Relaxed structures: Ta3In on amorphous ZrO2

The learned potential PET-MAD made the oxide and the electrode by melting and quenching. DFT then relaxed the atoms toward forces of 0.1 eV/Å.

A periodic stack of oxide and electrode (In15O84Ta45Zr42), relaxed in r2SCAN:
186
Lattice="10.5 0 0 0 10.5 0 0 0 26.6599" pbc="T T T"
O 8.922 1.378 0.026
Zr 4.433 9.624 0.028
Zr 3.607 2.685 0.157
O 6.962 5.75 0.158
Zr 1.407 6.595 0.462
O 3.53 7.748 0.522
Zr 9.658 9.79 0.842
Zr 10.336 2.835 0.954
O 8.333 8 1.044
O 3.657 0.725 1.174
Zr 7.083 1.568 1.22
O 0.778 4.769 1.181
O 0.506 0.828 1.406
O 5.444 3.144 1.364
O 0.516 8.245 1.436
O 8.233 3.308 1.597
O 5.474 8.948 1.79
O 8.021 10.345 1.946
Zr 6.982 4.883 2.04
O 5.17 6.059 1.985
O 2.805 2.963 2.15
O 2.35 6.473 2.395
Zr 2.177 0.649 2.622
Zr 7.341 8.454 2.647
O 2.796 9.225 2.634
Zr 4.136 7.659 2.858
O 0.094 3.042 3.037
O 6.181 1.382 3.108
O 7.892 6.338 3.084
Zr 1.57 4.544 3.204
Zr 4.604 2.869 3.385
Zr 1.133 8.104 3.472
O 6.183 4.211 3.833
O 9.147 8.51 3.772
O 0.357 6.141 3.859
O 0.798 10.158 3.878
O 5.867 7.844 4.147
O 8.896 1.14 4.199
O 3.232 1.379 4.228
O 3.384 4.375 4.249
O 2.877 7.65 4.631
Zr 9.129 6.588 4.718
Zr 6.908 1.019 4.986
Zr 9.753 2.799 5.069
O 1.043 3.852 5.242
O 8.646 4.63 5.167
Zr 9.834 10.066 5.312
O 5.325 2.415 5.431
O 5.313 10.241 5.543
O 0.391 8.165 5.622
O 7.808 9.826 5.718
Zr 6.649 4.083 5.844
O 7.817 2.467 6.126
Zr 6.187 8.436 6.085
Zr 3.696 0.849 6.16
Zr 2.816 4.222 6.237
O 8.045 7.284 6.314
O 10.264 1.254 6.401
O 4.859 4.867 6.529
Zr 2.328 7.905 6.543
O 2.54 9.887 6.693
O 4.44 7.649 6.946
O 2.954 2.459 7.097
O 2.15 5.899 7.11
Ta 5.198 6.114 8.017
Ta 7.761 6.936 8.279
In 9.475 1.36 8.629
In 6.385 9.87 8.894
In 5.405 2.116 9.167
In 1.397 5.247 9.222
Ta 7.509 4.242 9.368
In 0.82 8.326 9.655
In 2.198 2.261 9.756
In 3.789 7.497 10.144
Ta 4.153 4.506 10.492
Ta 8.562 9.006 10.498
Ta 9.364 6.167 10.589
Ta 6.326 6.335 10.628
Ta 10.111 3.482 10.745
Ta 7.744 1.411 10.953
Ta 0.237 0.579 11.168
Ta 2.622 9.369 11.799
Ta 4.133 1.543 11.912
Ta 5.976 9.571 11.887
Ta 1.988 6.105 11.968
Ta 7.563 4.138 12.071
Ta 0.013 8.138 12.472
Ta 1.855 3.312 12.681
In 7.738 7.139 12.873
Ta 8.603 10.119 13.044
Ta 4.896 4.249 13.094
Ta 4.498 7.297 13.105
Ta 9.459 2.325 13.167
Ta 10.28 5.224 13.431
Ta 6.435 1.517 13.644
Ta 1.332 0.532 13.668
Ta 4.121 10.048 14.003
Ta 1.888 7.943 14.351
Ta 3.551 2.228 14.645
Ta 6.598 9.011 14.74
Ta 2.823 5.235 14.76
Ta 8.236 4.096 15.043
Ta 0.767 2.903 15.286
Ta 6.082 6.011 15.276
Ta 8.404 1.198 15.546
Ta 8.823 7.185 15.468
In 10.257 9.555 15.503
Ta 5.741 3.323 15.878
Ta 4.193 7.892 15.993
Ta 2.429 10.429 16.204
Ta 5.497 0.586 16.368
Ta 0.09 5.507 16.404
Ta 1.565 7.805 17.137
In 6.667 7.927 17.488
In 3.345 2.238 17.613
In 9.612 2.968 17.65
In 2.421 4.851 17.696
Ta 7.89 5.296 17.738
Ta 5.213 5.235 17.996
Ta 9.592 8.277 18.075
Ta 0.441 0.196 18.163
In 7.872 10.493 18.154
Ta 6.71 2.679 18.394
In 3.889 9.322 18.515
O 5.415 3.676 19.521
Zr 10.474 5.813 19.566
O 8.34 5.488 19.778
O 4.922 6.237 19.784
O 1.046 0.305 20.048
O 9.556 7.603 20.097
O 7.351 2.088 20.46
O 10.36 3.757 20.494
O 1.888 5.697 20.472
Zr 6.734 6.896 20.508
O 6.827 8.944 20.826
Zr 0.02 9.173 20.879
O 4.817 0.958 20.955
Zr 8.374 3.773 21.01
Zr 3.405 7.017 20.968
Zr 2.877 0.272 21.071
Zr 4.591 3.013 21.214
O 2.589 2.342 21.252
O 2.147 8.699 21.43
Zr 6.823 0.262 21.53
O 8.983 10.238 21.666
Zr 1.467 4.123 21.761
O 6.91 5.125 21.817
O 5.21 7.359 21.97
O 3.615 4.525 22.18
O 0.015 5.496 22.439
O 5.827 2.736 22.778
O 8.622 3.439 23.042
O 2.934 6.79 22.972
O 0.061 8.541 23.019
O 2.341 0.074 23.062
O 5.482 10.225 23.16
O 7.615 0.775 23.674
Zr 5.549 8.253 23.732
Zr 2.019 8.442 23.714
Zr 9.061 9.719 23.702
O 1.536 3.937 23.812
Zr 6.718 4.547 23.781
O 7.609 8.249 23.829
O 10.276 0.939 24.153
Zr 3.229 5.045 24.261
Zr 5.567 1.476 24.449
Zr 10.332 5.283 24.409
O 8.234 5.699 24.4
O 5.253 5.905 24.456
Zr 8.806 2.244 24.708
O 3.849 8.726 24.722
Zr 1.72 0.876 24.843
O 4.276 3.226 24.856
O 1.695 6.403 25.01
O 6.928 2.959 25.177
O 3.785 0.86 25.38
O 1.454 9.582 25.471
O 9.898 3.669 25.648
O 9.119 9.242 25.682
Zr 8.095 7.305 25.797
O 5.982 8.102 25.892
O 10.007 6.592 26.041
O 1.68 2.379 26.311
O 6.076 0.6 26.368
O 3.408 5.027 26.431
Zr 4.976 6.364 26.637

A periodic stack of oxide and electrode (In15O84Ta45Zr42), relaxed in r2SCAN:
186
Lattice="10.5 0 0 0 10.5 0 0 0 27.1233" pbc="T T T"
O 5.948 6.869 0.013
O 8.543 7.24 0.035
Zr 7.123 0.951 0.15
Zr 7.413 5.482 0.23
Zr 9.681 3.18 0.26
Zr 2.233 3.028 0.518
O 0.884 4.572 0.747
O 3.114 1.105 0.773
O 8.016 2.482 1.326
O 3.507 6.524 1.293
Zr 9.413 8.66 1.332
O 0.523 7.097 1.434
O 0.403 2.16 1.56
O 8.951 4.809 1.607
Zr 2.342 8.326 1.776
O 0.722 9.643 1.837
O 6.017 0.901 1.926
O 6.309 4.886 2.001
O 3.602 3.316 2.103
O 3.773 9.617 2.439
Zr 4.415 5.221 2.623
O 8.78 10.168 2.626
Zr 4.12 1.291 2.664
O 8.648 7.364 2.728
Zr 0.09 0.749 2.986
Zr 7.792 3.637 3.002
Zr 10.376 5.784 2.957
O 2.194 1.084 3.532
O 6.341 9.075 3.513
O 1.621 4.984 3.667
O 2.378 7.761 3.698
O 8.868 1.902 3.794
O 6.176 2.684 3.768
O 4.937 6.81 3.798
Zr 7.118 0.464 3.875
O 9.248 4.534 4.157
Zr 4.332 8.818 4.286
Zr 7.582 7.818 4.42
O 4.906 0.526 4.467
O 4.365 4.432 4.603
O 10.215 6.99 4.68
O 0.169 0.338 4.997
O 7.224 5.898 5.131
Zr 2.177 4.25 5.416
O 8.174 9.449 5.392
Zr 2.062 0.828 5.575
Zr 1.548 7.461 5.618
O 2.787 9.363 5.592
O 7.215 1.477 5.737
O 3.343 2.443 5.746
Zr 5.38 2.566 5.69
O 0.811 2.718 5.668
Zr 5.204 5.953 5.778
Zr 9.328 1.93 5.878
O 5.543 8.018 5.893
O 3.147 6.252 6.036
Zr 9.269 5.485 6.107
O 0.794 5.47 6.373
O 8.838 3.657 6.777
O 5.571 4.193 6.989
O 8.534 7.09 7.115
O 0.553 8.473 7.149
O 9.564 0.705 7.449
Zr 8.999 9.155 7.391
In 5.53 8.333 8.047
In 5.302 0.903 8.303
In 2.35 0.696 8.671
Ta 5.661 4.019 9.022
Ta 1.259 8.527 9.036
In 8.994 3.83 9.056
Ta 8.058 6.838 9.156
Ta 9.422 0.928 9.451
In 2.793 6.081 9.84
Ta 7.054 9.721 9.913
Ta 1.881 3.147 10.235
Ta 3.799 9.088 10.412
Ta 6.965 2.066 10.55
Ta 5.582 6.657 10.492
Ta 9.604 8.78 10.48
Ta 10.297 5.931 10.58
Ta 4.091 1.365 10.956
Ta 1.042 0.349 11.255
Ta 7.527 4.698 11.342
Ta 4.367 4.169 11.511
Ta 10.116 3.02 11.799
Ta 1.48 7.898 11.803
Ta 8.538 0.398 12.123
Ta 7.594 7.722 12.063
Ta 1.702 5.068 12.428
Ta 5.632 9.795 12.37
Ta 2.339 2.33 12.94
Ta 4.23 7.04 12.853
Ta 5.71 2.258 13.102
Ta 2.798 9.931 13.224
Ta 9.375 5.821 13.4
Ta 6.36 5.227 13.65
Ta 10.013 8.758 13.636
Ta 8.279 3.037 13.801
Ta 10.488 0.975 14.07
Ta 3.601 4.29 14.405
Ta 1.995 6.959 14.431
Ta 7.292 0.176 14.55
Ta 0.42 3.795 14.658
Ta 7.469 7.681 14.91
Ta 4.112 1.25 15.033
In 4.705 8.883 15.155
Ta 1.554 9.414 15.712
Ta 6.065 3.095 15.846
Ta 5.142 6.047 15.824
Ta 8.204 5.053 15.972
Ta 10.188 6.907 16.032
Ta 1.55 1.629 16.148
Ta 9.229 9.621 16.244
In 8.893 2.017 16.494
In 3.52 3.455 17.244
In 2.435 6.543 17.204
Ta 6.669 9.884 17.224
In 0.396 4.297 17.52
In 3.719 0.054 17.699
Ta 7.95 7.418 17.806
In 6.302 4.796 18.201
In 4.905 7.714 18.231
In 0.52 8.776 18.383
In 6.442 1.79 18.756
O 0.698 4.237 19.762
O 8.099 7.342 19.786
O 3.924 4.526 20.135
Zr 2.218 5.465 20.089
O 4.764 8.259 20.464
Zr 6.718 8.901 20.505
O 6.124 2.819 20.812
O 8.92 2.865 20.927
O 1.6 7.242 20.936
Zr 9.815 7.577 20.892
O 8.922 9.393 21.044
O 3.23 1.722 21.342
Zr 4.334 3.28 21.616
Zr 0.051 3.701 21.638
O 9.616 5.664 21.802
Zr 3.222 8.208 21.862
O 6.7 10.44 21.963
O 1.823 4.776 22.09
Zr 7.522 2.916 22.289
O 6.922 7.818 22.256
O 4.104 6.378 22.404
O 1.571 9.522 22.405
O 4.139 9.901 22.523
Zr 2.403 0.749 22.84
O 0.849 2.093 22.847
Zr 8.551 9.843 22.957
O 6.922 4.791 23.073
O 9.614 7.945 23.1
O 8.415 1.354 23.286
O 5.688 2.188 23.342
O 3.693 3.725 23.518
O 9.4 3.696 23.516
Zr 5.911 6.609 23.467
Zr 5.59 0.174 23.658
Zr 2.666 5.53 23.834
Zr 9.027 5.693 23.804
O 2.586 7.651 23.869
Zr 0.732 8.419 24.236
O 10.314 10.336 24.24
O 0.461 6.132 24.371
Zr 10.028 1.858 24.518
O 7.228 9.728 24.509
O 3.441 0.549 24.642
O 7.576 6.758 24.778
O 4.632 5.576 24.892
O 5.212 8.123 24.876
Zr 5.12 3.395 25.089
O 5.647 1.411 25.867
O 0.746 2.579 26.027
O 2.351 5.899 25.958
O 8.674 1.895 26.081
O 9.293 4.916 26.087
Zr 7.065 8.38 26.099
O 6.611 4.121 26.195
O 0.362 8.186 26.15
O 3.593 3.341 26.297
Zr 4.068 6.988 26.353
Zr 4.001 0.026 26.516
Zr 0.41 6.157 26.578
O 3.082 8.74 26.889
O 5.761 9.707 27
O 8.301 9.798 27.115

A periodic stack of oxide and electrode (In15O84Ta45Zr42), relaxed in r2SCAN:
186
Lattice="10.5 0 0 0 10.5 0 0 0 25.948" pbc="T T T"
Zr 7.17 9.503 0.022
O 2.619 2.151 0.132
Zr 3.64 4.073 0.234
Zr 7.308 2.262 0.27
O 9.221 3.257 0.291
O 1.302 8.136 0.407
O 9.193 8.796 0.647
O 0.496 0.79 0.769
O 8.299 0.585 0.948
O 7.474 6.038 1.007
O 5.754 0.361 1.284
O 3.014 10.362 1.332
O 3.242 5.652 1.442
O 10.211 5.882 1.377
Zr 5.381 6.657 1.498
O 1.056 3.418 1.74
O 4.178 8.215 1.786
O 6.796 8.383 1.852
O 7.133 3.055 2.132
Zr 2.163 1.612 2.215
Zr 8.723 7.179 2.241
Zr 2.114 8.569 2.228
O 3.675 3.293 2.319
Zr 9.467 3.869 2.261
Zr 9.671 0.032 2.37
Zr 2.116 4.829 3.019
O 10.328 8.475 2.957
Zr 5.101 9.733 3.004
O 9.788 1.978 3.138
O 1.276 10.425 3.105
Zr 5.461 2.477 3.221
O 8.46 5.288 3.263
O 5.587 6.03 3.332
O 3.914 0.973 3.432
O 1.998 6.839 3.426
O 6.348 0.82 3.975
O 0.195 4.383 4.028
O 3.399 9.086 4.003
O 8.732 10.14 4.139
O 1.997 2.265 4.339
O 8.378 7.401 4.429
O 6.05 8.905 4.702
O 5.344 3.357 4.928
O 2.849 4.866 4.885
Zr 2.385 0.131 4.985
Zr 6.138 6.878 4.993
Zr 9.189 5.496 5.147
Zr 10.102 8.745 5.111
Zr 0.014 2.434 5.197
Zr 2.497 6.961 5.471
Zr 7.255 10.328 5.525
O 0.355 0.482 5.555
O 0.174 6.756 5.633
O 8.775 3.48 5.709
O 1.6 8.816 5.668
O 4.42 6.981 5.908
O 7.216 5.514 6.041
Zr 3.062 3.266 6.16
Zr 6.72 3.539 6.505
O 3.305 1.02 6.607
O 8.781 9.237 6.591
O 7.092 1.502 6.704
O 1.182 3.144 6.658
O 4.739 3.268 7.371
In 2.571 5.845 8.332
Ta 3.592 0.365 8.495
In 5.911 9.047 8.583
Ta 8.771 9.443 8.579
In 0.625 0.56 8.697
Ta 7.138 1.26 8.75
In 9.823 6.602 8.898
In 1.813 8.508 8.911
In 5.453 5.786 9.096
Ta 5.067 2.96 9.312
Ta 7.909 4.207 9.41
In 0.568 4.118 9.639
Ta 7.465 7.302 10.296
Ta 2.455 1.862 10.463
Ta 9.496 1.916 10.491
Ta 4.277 7.862 10.667
Ta 5.151 0.289 10.924
Ta 3.329 4.566 10.87
Ta 7.843 10.163 11.096
Ta 1.367 6.672 11.215
Ta 9.985 8.597 11.218
Ta 6.957 2.619 11.446
Ta 2.249 9.838 11.534
Ta 8.928 5.316 11.592
Ta 5.841 5.24 12.135
Ta 1.278 3.288 12.41
Ta 4.434 2.344 12.57
Ta 6.436 8.113 12.677
Ta 10.4 0.593 12.868
Ta 3.368 6.799 12.929
Ta 6.768 0.651 13.403
In 8.941 3.029 13.39
Ta 4.264 9.542 13.566
Ta 1.256 8.616 13.849
In 0.533 5.604 13.933
Ta 2.409 1.049 14.048
Ta 8.044 6.257 14.085
Ta 3.26 4.1 14.199
In 8.861 9.142 14.184
Ta 6.416 3.683 14.531
Ta 5.396 6.516 14.741
Ta 0.586 2.711 15.147
Ta 5.118 1.439 15.494
Ta 6.364 9.18 15.595
Ta 8.213 1.277 15.719
Ta 2.685 6.838 15.669
Ta 0.494 10.424 15.91
Ta 8.98 4.352 16.11
Ta 10.152 7.216 16.11
Ta 3.524 9.683 16.2
In 4.477 4.504 16.75
In 2.62 1.948 16.944
Ta 1.099 5.013 16.984
In 7.491 6.65 17.097
Ta 8.882 9.354 17.42
Ta 6.912 3.057 17.544
In 4.787 7.516 17.536
Ta 1.577 8.568 17.623
Ta 6.495 0.239 17.807
In 9.896 2.063 17.895
O 1.08 5.435 18.937
O 9.482 8.838 19.332
O 6.62 3.684 19.42
O 3.736 4.374 19.403
O 1.736 9.47 19.414
O 4.104 1.252 19.48
Zr 3.832 9.798 19.603
O 5.918 9.789 19.619
Zr 10.173 6.811 19.719
Zr 2.735 5.949 20.128
O 9.241 5.001 20.217
Zr 0.089 10.444 20.197
Zr 4.714 2.942 20.295
O 4.008 7.653 20.339
Zr 7.573 8.817 20.284
O 6.525 6.606 20.358
Zr 10.417 3.335 20.7
O 1.066 1.665 20.881
Zr 7.363 4.912 20.959
O 1.231 7.269 21
O 8.665 10.376 21.26
O 1.366 4.55 21.359
O 8.901 7.421 21.367
O 3.487 10.126 21.71
O 8.942 2.753 21.903
O 5.935 3.769 21.875
O 3.717 5.576 21.912
O 3.558 2.629 21.955
Zr 5.189 6.95 21.955
O 0.825 9.925 21.97
O 6.545 8.68 22.209
O 6.261 1.112 22.27
Zr 2.195 1.074 22.578
Zr 1.905 8.315 22.795
Zr 8.279 1.029 22.901
O 6.966 6.009 22.894
O 4.005 8.114 23.112
Zr 5.116 9.938 23.058
Zr 2.331 4.531 23.16
Zr 8.507 7.704 23.34
Zr 5.412 2.683 23.535
O 1.376 2.69 23.572
O 1.859 6.455 23.739
O 4.054 1.076 23.864
O 0.058 8.106 23.956
O 3.997 4.035 24.145
O 8.556 9.651 24.077
O 1.874 10.072 24.193
O 9.912 1.23 24.341
O 7.097 3.555 24.491
O 9.218 6.041 24.509
O 6.883 0.948 24.654
O 7.088 7.672 24.894
Zr 7.214 5.543 25.021
O 5.196 9.512 25.046
Zr 10.478 9.855 25.125
O 1.543 4.554 25.302
Zr 0.533 6.462 25.439
Zr 0.58 2.581 25.508
Zr 4.205 0.614 25.892
O 5.165 2.539 25.941
O 5.29 5.391 25.851

A periodic stack of oxide and electrode (In15O84Ta45Zr42), relaxed in r2SCAN:
186
Lattice="10.5 0 0 0 10.5 0 0 0 25.8244" pbc="T T T"
Zr 6.919 8.576 0.011
O 5.703 3.792 0.084
Zr 7.484 5.187 0.125
Zr 6.385 1.674 0.194
O 8.271 3.004 0.162
O 7.781 10.429 0.201
Zr 4.062 5.219 0.44
Zr 3.618 9.929 0.421
O 2.257 6.036 0.733
O 10.059 1.251 0.958
O 8.009 7.136 1.108
O 2.28 0.841 1.258
O 10.161 9.002 1.307
O 0.093 3.734 1.383
O 3.096 3.745 1.514
O 4.799 1.017 1.565
O 5.36 8.899 1.617
O 10.449 6.458 1.839
O 2.697 8.886 1.94
O 7.671 4.509 2.079
O 4.912 6.064 2.077
O 7.161 1.648 2.167
Zr 8.918 2.666 2.223
Zr 1.419 5.021 2.232
Zr 0.775 10.413 2.357
Zr 3.349 2.08 2.741
Zr 9.088 7.587 2.929
Zr 4.031 7.795 3.043
Zr 6.199 10.457 3.003
O 7.949 9.376 3.09
O 9.834 1.098 3.416
Zr 6.259 5.027 3.412
O 2.41 6.358 3.586
O 4.78 3.531 3.712
O 1.883 1.073 3.818
O 2.051 3.669 3.932
O 9.64 3.559 4.018
O 7.516 6.605 3.954
O 0.015 8.973 3.977
O 4.577 0.923 4.199
O 5.436 8.863 4.248
O 10.104 6.351 4.572
O 2.909 8.681 4.606
O 4.972 6.225 4.715
O 7.095 0.82 4.76
Zr 0.494 2.25 4.881
O 7.155 3.921 4.854
Zr 8.843 10.297 4.898
Zr 3.362 4.922 4.982
Zr 1.231 7.603 5.124
Zr 5.703 2.391 5.413
Zr 9.046 4.825 5.563
Zr 6.588 7.459 5.696
Zr 4.18 9.877 5.746
O 8.156 8.654 5.814
O 10.122 0.872 5.979
O 2.315 6.16 6.218
O 4.327 3.761 6.278
O 0.289 3.763 6.364
O 7.559 5.904 6.678
O 5.272 8.567 6.788
O 4.862 1.012 6.876
In 7.548 2.627 7.648
In 9.734 7.732 7.774
In 2.046 9.457 7.932
Ta 1.781 6.399 8.169
In 4.171 4.609 8.327
Ta 0.848 3.821 8.353
Ta 7.718 5.454 8.715
Ta 5.396 1.143 8.846
In 5.355 8.682 9.002
In 8.514 0.085 9.146
Ta 0.824 1.17 9.699
Ta 9.138 3.121 9.759
Ta 3.146 2.42 10.117
Ta 5.965 3.502 10.121
Ta 10.424 5.881 10.131
Ta 8.128 7.747 10.205
Ta 0.377 8.744 10.216
Ta 3.022 7.569 10.343
Ta 5.671 6.307 10.543
Ta 3.371 10.331 10.624
Ta 2.844 4.981 10.805
Ta 6.569 9.882 11.302
Ta 0.634 3.304 11.529
Ta 8.311 5.156 11.716
Ta 9.811 0.284 11.845
In 7.728 2.194 12.028
Ta 4.913 1.697 12.277
In 1.653 8.689 12.724
In 5.713 4.516 12.775
Ta 9.319 7.961 12.78
Ta 2.039 1.03 12.95
Ta 0.634 5.66 13.013
Ta 6.662 7.403 13.021
In 3.681 6.601 13.177
Ta 4.598 9.568 13.162
Ta 2.655 3.616 13.626
Ta 7.367 0.002 13.91
Ta 9.924 2.644 14.015
Ta 8.584 5.492 14.538
Ta 10.382 10.181 14.532
Ta 6.919 2.718 14.829
Ta 4.281 1.556 15.006
Ta 0.368 7.508 15.164
Ta 4.698 4.431 15.289
Ta 2.863 9.428 15.258
Ta 5.348 7.359 15.528
Ta 8.091 8.159 15.49
Ta 0.901 4.523 15.562
Ta 1.419 1.593 15.796
Ta 2.734 6.482 15.991
Ta 5.671 9.934 16.256
In 8.502 0.461 16.691
In 9.123 3.297 16.951
In 6.797 5.106 16.98
Ta 0.975 9.543 17.136
In 9.692 6.235 17.332
Ta 6.032 2.091 17.391
In 3.073 3.518 17.417
Ta 3.322 0.569 17.641
Ta 3.878 8.222 17.812
O 4.97 7.005 19.067
O 0.361 9.606 19.171
O 6.51 1.869 19.426
O 7.331 5.702 19.391
O 2.784 0.874 19.611
O 0.904 2.761 19.611
O 10.466 6.383 19.577
Zr 7.323 0.008 19.694
O 2.703 7.872 19.858
Zr 6.712 3.859 19.97
O 5.731 9.302 20.01
O 4.695 4.201 20.172
Zr 0.056 4.482 20.217
Zr 0.628 0.894 20.277
Zr 6.746 7.33 20.263
Zr 3.776 6.102 20.413
Zr 0.662 8.088 20.405
O 8.292 8.755 20.453
Zr 3.108 2.787 20.556
Zr 3.71 9.784 20.579
O 9.127 1.007 20.666
O 2.159 4.755 20.759
O 8.694 3.934 21.011
O 1.801 9.693 21.516
O 5.418 6.481 21.614
O 4.167 1.049 21.76
O 1.535 1.906 21.848
O 6.964 0.112 21.912
O 6.471 3.065 21.904
O 7.962 6.817 22.091
O 0.174 5.14 22.199
O 2.973 6.824 22.327
O 10.426 8.267 22.275
Zr 8.172 1.845 22.374
O 4.286 8.973 22.434
O 3.479 3.508 22.547
Zr 8.451 8.86 22.605
Zr 8.731 5.144 22.892
Zr 2.029 5.13 23.069
Zr 5.308 0.131 23.26
O 9.054 0.164 23.407
Zr 2.088 8.586 23.421
O 9.273 3.109 23.485
Zr 5.366 3.537 23.577
Zr 4.951 7.187 23.573
Zr 2.419 1.833 23.664
O 6.534 8.646 23.699
O 6.995 4.811 23.899
O 6.746 1.751 23.98
O 4.107 5.276 24.174
O 1.247 6.686 24.188
O 2.978 10.423 24.2
O 0.629 1.288 24.53
O 4.368 2.005 24.488
O 1.607 3.673 24.481
O 8.901 8.32 24.735
O 3.649 8.079 24.848
O 9.335 5.487 24.961
O 0.912 9.047 25.011
Zr 10.307 2.971 25.278
O 5.446 10.268 25.288
Zr 9.77 10.3 25.306
O 5.961 6.662 25.411
Zr 10.498 7.234 25.72

A periodic stack of oxide and electrode (In15O84Ta45Zr42), relaxed in r2SCAN:
186
Lattice="10.5 0 0 0 10.5 0 0 0 25.8106" pbc="T T T"
Zr 1.787 2.585 0.085
O 0.269 9.461 0.071
Zr 1.79 8.28 0.178
Zr 9.435 0.47 0.413
Zr 7.118 2.928 0.536
O 3.166 4.129 0.494
Zr 9.558 5.644 0.542
O 3.512 6.673 0.778
O 0.758 6.695 0.941
O 5.574 9.65 1.002
O 2.993 1.252 1.075
O 0.627 4.131 1.052
O 6.164 7.147 1.283
O 5.673 4.386 1.448
O 0.41 1.486 1.648
O 5.678 1.744 1.594
O 8.307 4.368 1.598
O 2.807 9.206 1.655
O 8.328 9.552 1.75
Zr 2.191 5.404 1.804
O 8.232 1.614 1.949
O 8.859 6.804 2.093
Zr 4.435 8.007 2.205
Zr 6.706 0.083 2.583
Zr 1.983 0.403 2.711
Zr 7.039 5.848 2.666
Zr 5.014 3.114 3.048
Zr 9.789 2.546 3.16
O 2.688 7.024 3.245
O 3.277 4.397 3.251
O 0.485 9.407 3.26
Zr 9.167 8.398 3.362
O 5.249 6.729 3.615
O 5.322 9.336 3.588
O 3.46 1.871 3.65
O 0.018 4.266 3.796
O 6.426 4.239 3.964
O 6.016 1.407 4.131
O 0.915 1.682 4.154
O 7.698 7.088 4.224
O 2.873 9.988 4.298
O 7.8 9.71 4.372
O 10.362 7.271 4.753
O 8.956 1.816 4.875
Zr 2.172 3.353 4.944
Zr 3.699 6.056 4.901
Zr 1.587 8.462 4.944
Zr 6.242 8.151 5.133
Zr 4.258 0.653 5.192
O 1.825 5.389 5.325
O 4.169 4.067 5.605
Zr 10.202 5.349 5.57
O 3.336 7.797 5.751
Zr 7.357 0.969 5.939
O 8.354 4.689 5.993
O 5.628 6.338 6.085
O 0.891 9.843 6.147
O 5.769 10.001 6.126
Zr 0.119 1.152 6.222
O 2.842 1.759 6.178
Zr 6.33 4.347 6.237
O 0.519 3.283 6.272
O 5.662 2.167 6.472
O 9.005 0.388 7.13
Ta 3.787 3.124 7.499
In 8.482 7.937 7.891
Ta 5.77 6.97 8.052
Ta 6 9.546 8.14
In 8.5 3.672 8.204
Ta 1.055 3.483 8.291
In 0.328 6.234 8.495
Ta 6.038 2.159 8.629
In 3.432 0.304 8.891
In 3.172 5.625 8.919
Ta 8.17 0.539 9.023
In 1.678 8.62 9.157
Ta 6.045 4.906 9.488
Ta 3.37 2.855 10.094
Ta 4.27 8.149 10.297
In 0.537 1.352 10.394
Ta 8.69 5.984 10.368
Ta 7.074 8.331 10.472
In 9.838 9.144 10.718
Ta 5.578 0.261 10.863
Ta 8.661 3.155 10.95
Ta 1.041 4.159 11.038
In 5.878 3.065 11.574
In 3.938 5.699 11.826
Ta 0.968 6.999 11.786
Ta 2.84 9.933 11.864
Ta 8.013 0.414 12.232
Ta 6.817 5.78 12.367
In 2.919 2.246 12.744
Ta 9.564 5.027 12.847
Ta 5.47 8.784 12.841
Ta 8.507 7.944 13.036
Ta 0.123 2.077 13.368
Ta 5.431 1.13 13.613
Ta 1.893 4.798 13.553
Ta 7.74 3.106 13.727
Ta 0.354 9.612 13.666
Ta 2.85 7.747 13.871
Ta 4.938 4.07 14.296
Ta 0.195 6.856 14.603
Ta 3.045 10.477 14.662
Ta 8.523 0.794 14.907
Ta 5.341 6.765 14.851
Ta 7.951 5.822 15.082
Ta 10.273 3.988 15.35
Ta 6.165 9.616 15.412
Ta 2.692 2.866 15.562
Ta 9.156 8.868 15.934
Ta 0.624 1.04 16.225
Ta 5.441 1.887 16.184
Ta 2.399 5.738 16.186
Ta 1.395 8.731 16.263
In 7.846 3.465 16.824
Ta 4.935 4.646 17.044
In 4.058 8.26 16.994
In 6.999 7.365 17.334
Ta 3.2 0.651 17.353
Ta 10.095 6.324 17.351
In 7.712 0.27 17.657
Ta 1.055 3.893 17.723
O 4.983 4.922 19.09
O 9.949 7.035 19.212
O 3.349 0.541 19.426
O 7.147 1.137 19.507
O 6.641 7.021 19.572
O 1.234 3.9 19.719
O 10.043 1.588 19.785
O 8.489 4.026 19.845
Zr 1.496 1.545 19.916
Zr 3.101 5.051 19.85
O 2.809 7.04 19.944
O 1.284 9.661 20.111
Zr 5.174 1.397 20.325
Zr 10.091 5.194 20.316
Zr 3.336 8.927 20.273
Zr 6.77 5.054 20.372
O 5.337 9.792 20.363
O 3.438 2.91 20.479
Zr 10.36 8.458 20.71
Zr 8.367 2.092 20.794
O 6.307 3.086 20.885
O 8.492 9.261 20.924
Zr 6.585 8.334 21.009
O 8.38 6.107 21.427
O 0.455 6.749 21.659
O 4.732 7.749 21.703
O 1.699 1.508 22.018
O 0.074 4.115 22.002
O 2.698 4.992 21.963
O 7.129 0.93 22.191
O 2.859 9.442 22.213
O 4.689 1.761 22.329
O 6.168 5.216 22.292
O 9.574 1.326 22.463
Zr 3.054 2.984 22.593
O 10.469 9.357 22.747
O 8.139 3.527 22.758
Zr 8.451 10.103 22.894
Zr 6.168 3.044 23.089
Zr 1.19 5.616 23.142
O 7.355 8.115 23.056
Zr 1.503 0.044 23.393
Zr 7.789 5.904 23.385
Zr 3.995 8.213 23.49
Zr 9.935 2.951 23.591
O 4.407 4.015 23.864
O 1.467 3.69 24.073
O 2.266 7.085 24.162
O 9.772 5.218 24.267
O 5.325 9.569 24.274
O 3.047 1.637 24.371
O 5.359 6.946 24.535
O 0.449 1.327 24.763
O 6.78 4.458 24.846
O 2.84 9.597 24.757
O 5.967 1.89 24.875
O 8.113 10.011 24.917
O 8.763 2.334 25.311
O 8.175 6.885 25.253
Zr 6.765 8.387 25.385
Zr 4.502 0.607 25.467
Zr 4.819 5.184 25.467
